Relaxed crystal structures

MgRh2Ir (Imm2), relaxed in r2SCAN:
{"group": "Imm2", "cell": {"a": 2.746, "b": 8.715, "c": 4.752}, "sites": [["Mg", "2a", 0, 0, 0], ["Rh", "4d", 0, 0.2449, 0.3238], ["Ir", "2b", 0, 0.5, 0.0134]]}

Mg3Rh3Sn (R-3m), relaxed in r2SCAN:
{"group": "R-3m", "cell": {"a": 8.756, "c": 5.388}, "sites": [["Mg", "9d", 0.5, 0, 0.5], ["Rh", "9e", 0.5, 0, 0], ["Sn", "3b", 0, 0, 0.5]]}

Mg3Rh4Sn (Im-3m), relaxed in r2SCAN:
{"group": "Im-3m", "cell": {"a": 6.227}, "sites": [["Sn", "2a", 0, 0, 0], ["Mg", "6b", 0, 0.5, 0.5], ["Rh", "8c", 0.25, 0.25, 0.25]]}

CeMg2Rh3 (P-3m1), relaxed in r2SCAN:
{"group": "P-3m1", "cell": {"a": 4.593, "c": 5.518}, "sites": [["Ce", "1a", 0, 0, 0], ["Mg", "2d", "1/3", "2/3", 0.3531], ["Rh", "1b", 0, 0, 0.5], ["Rh", "2d", "1/3", "2/3", 0.8324]]}

Mg2Rh3In (Cmmm), relaxed in r2SCAN:
{"group": "Cmmm", "cell": {"a": 4.415, "b": 13.245, "c": 3.147}, "sites": [["Mg", "4i", 0, 0.3321, 0], ["Rh", "2c", 0.5, 0, 0.5], ["Rh", "4j", 0, 0.1681, 0.5], ["In", "2a", 0, 0, 0]]}

Mg2Rh3In (P-3m1), relaxed in r2SCAN:
{"group": "P-3m1", "cell": {"a": 4.428, "c": 5.413}, "sites": [["In", "1a", 0, 0, 0], ["Mg", "2d", "1/3", "2/3", 0.3392], ["Rh", "1b", 0, 0, 0.5], ["Rh", "2d", "1/3", "2/3", 0.8332]]}

Mg3Rh3In (R-3m), relaxed in r2SCAN:
{"group": "R-3m", "cell": {"a": 8.804, "c": 5.364}, "sites": [["Mg", "9d", 0.5, 0, 0.5], ["Rh", "9e", 0.5, 0, 0], ["In", "3b", 0, 0, 0.5]]}
